Relaxed surfaces of Er2NiSb2 (R3m)

Miller indices refer to the conventional cell with roughly a = 4.4 Å, c = 21.2 Å. A slab's termination, or an adsorbate's site, needn't be the most stable one. Unless it was free, the lattice is the bulk crystal's, which may come from another functional.

A (10-14) slab (6 Er, 3 Ni and 6 Sb atoms), relaxed in RPBE with the first 9 atoms held:
15
Lattice="4.4716 0 0 0 8.917 0 0 0 23.2785" pbc="T T F"
Sb 2.236 2.234 6.342
Er 0 0.021 6.441
Sb 2.236 6.705 6.442
Er 0 4.472 6.643
Ni 2.236 0.009 8.099
Er 2.236 2.36 9.547
Sb 0 0.06 9.598
Sb 0 4.501 9.61
Er 2.236 6.655 9.664
Ni 0 2.2 11.199
Er 0 4.647 12.6
Er 0 8.876 12.689
Sb 2.236 2.221 12.81
Sb 2.236 6.797 12.971
Ni 2.236 4.455 13.998

A (10-14) slab (6 Er, 3 Ni and 6 Sb atoms), relaxed in RPBE with the first 6 atoms held:
15
Lattice="4.4716 0 0 0 8.917 0 0 0 23.2785" pbc="T T F"
Ni 2.236 4.468 6.774
Sb 2.236 6.808 7.806
Sb 2.236 2.234 7.959
Er 0 8.886 8.084
Er 0 4.657 8.173
Ni 0 2.219 9.547
Er 2.236 6.695 11.037
Sb 0 0.079 11.177
Er 2.236 2.374 11.245
Sb 0 4.513 11.151
Ni 2.236 0.016 12.668
Er 0 4.481 14.119
Er 0 0.019 14.332
Sb 2.236 6.707 14.3
Sb 2.236 2.237 14.435

A (10-14) slab with C added as an adsorbate (1 C, 12 Er, 6 Ni and 12 Sb atoms), relaxed in RPBE with the first 18 atoms held:
31
Lattice="-8.9433 0 0 -4.4716 -8.917 0 0 0 23.2785" pbc="T T F"
Sb -11.179 -6.683 6.342
Sb -6.707 -6.683 6.342
Er -8.943 -8.896 6.441
Er -4.472 -8.896 6.441
Sb -6.707 -2.212 6.442
Sb -2.236 -2.212 6.442
Er -8.943 -4.445 6.643
Er -4.472 -4.445 6.643
Ni -11.179 -8.908 8.099
Ni -6.707 -8.908 8.099
Er -11.179 -6.557 9.547
Er -6.707 -6.557 9.547
Sb -8.943 -8.857 9.598
Sb -4.472 -8.857 9.598
Sb -8.943 -4.416 9.61
Sb -4.472 -4.416 9.61
Er -6.707 -2.262 9.664
Er -2.236 -2.262 9.664
Ni -8.943 -6.699 11.215
Ni -4.472 -6.708 11.197
Er -4.472 -4.175 12.518
Er -8.943 -4.32 12.646
Er -8.943 -0.035 12.694
Er -4.472 -0.03 12.704
Sb -11.166 -6.634 12.83
Sb -6.721 -6.634 12.83
Sb -6.751 -2.166 13.006
Sb -2.192 -2.166 13.006
Ni -6.15 -4.552 14.404
Ni -2.793 -4.552 14.404
C -4.472 -4.546 14.927

A (10-14) slab (12 Er, 6 Ni and 12 Sb atoms), relaxed in RPBE with the first 18 atoms held:
30
Lattice="-8.9433 0 0 -4.4716 -8.917 0 0 0 23.2785" pbc="T T F"
Sb -11.179 -6.683 6.342
Sb -6.707 -6.683 6.342
Er -8.943 -8.896 6.441
Er -4.472 -8.896 6.441
Sb -6.707 -2.212 6.442
Sb -2.236 -2.212 6.442
Er -8.943 -4.445 6.643
Er -4.472 -4.445 6.643
Ni -11.179 -8.908 8.099
Ni -6.707 -8.908 8.099
Er -11.179 -6.557 9.547
Er -6.707 -6.557 9.547
Sb -8.943 -8.857 9.598
Sb -4.472 -8.857 9.598
Sb -8.943 -4.416 9.61
Sb -4.472 -4.416 9.61
Er -6.707 -2.262 9.664
Er -2.236 -2.262 9.664
Ni -8.943 -6.717 11.203
Ni -4.472 -6.718 11.201
Er -8.943 -4.272 12.602
Er -4.472 -4.271 12.599
Er -8.943 -0.041 12.69
Er -4.472 -0.04 12.692
Sb -11.18 -6.693 12.812
Sb -6.706 -6.693 12.812
Sb -6.708 -2.123 12.968
Sb -2.236 -2.123 12.968
Ni -6.704 -4.461 14
Ni -2.239 -4.461 14

A (10-14) slab with CH3 added as an adsorbate (1 C, 12 Er, 3 H, 6 Ni and 12 Sb atoms), relaxed in RPBE with the first 18 atoms held:
34
Lattice="-8.9433 0 0 -4.4716 -8.917 0 0 0 23.2785" pbc="T T F"
Sb -11.179 -6.683 6.342
Sb -6.707 -6.683 6.342
Er -8.943 -8.896 6.441
Er -4.472 -8.896 6.441
Sb -6.707 -2.212 6.442
Sb -2.236 -2.212 6.442
Er -8.943 -4.445 6.643
Er -4.472 -4.445 6.643
Ni -11.179 -8.908 8.099
Ni -6.707 -8.908 8.099
Er -11.179 -6.557 9.547
Er -6.707 -6.557 9.547
Sb -8.943 -8.857 9.598
Sb -4.472 -8.857 9.598
Sb -8.943 -4.416 9.61
Sb -4.472 -4.416 9.61
Er -6.707 -2.262 9.664
Er -2.236 -2.262 9.664
Ni -8.932 -6.722 11.184
Ni -4.473 -6.703 11.213
Er -8.983 -4.298 12.61
Er -4.522 -4.275 12.727
Er -4.465 -0.064 12.681
Er -0.044 -0.037 12.687
Sb -11.144 -6.668 12.769
Sb -6.746 -6.675 12.802
Sb -2.236 -2.158 12.889
Sb -6.767 -2.105 12.932
Ni -6.791 -4.44 14.049
Ni -2.477 -4.555 14.143
H -5.064 -4.142 15.154
C -3.983 -4.341 15.45
H -4.038 -5.258 16.06
H -3.759 -3.49 16.116

A (10-14) slab with CH3 added as an adsorbate (1 C, 12 Er, 3 H, 6 Ni and 12 Sb atoms), relaxed in RPBE with the first 18 atoms held:
34
Lattice="-8.9433 0 0 -4.4716 -8.917 0 0 0 23.2785" pbc="T T F"
Sb -11.179 -6.683 6.342
Sb -6.707 -6.683 6.342
Er -8.943 -8.896 6.441
Er -4.472 -8.896 6.441
Sb -6.707 -2.212 6.442
Sb -2.236 -2.212 6.442
Er -8.943 -4.445 6.643
Er -4.472 -4.445 6.643
Ni -11.179 -8.908 8.099
Ni -6.707 -8.908 8.099
Er -11.179 -6.557 9.547
Er -6.707 -6.557 9.547
Sb -8.943 -8.857 9.598
Sb -4.472 -8.857 9.598
Sb -8.943 -4.416 9.61
Sb -4.472 -4.416 9.61
Er -6.707 -2.262 9.664
Er -2.236 -2.262 9.664
Ni -8.943 -6.717 11.208
Ni -4.474 -6.717 11.204
Er -8.95 -4.296 12.65
Er -4.453 -4.3 12.639
Er -8.928 -0.056 12.68
Er -4.484 -0.055 12.68
Sb -11.182 -6.672 12.757
Sb -6.703 -6.718 12.807
Sb -2.239 -2.153 12.891
Sb -6.7 -2.153 12.967
Ni -6.692 -4.491 14.016
Ni -11.103 -4.415 14.224
C -10.91 -5.167 16.003
H -10.436 -6.155 16.077
H -2.998 -5.241 16.393
H -10.352 -4.439 16.616
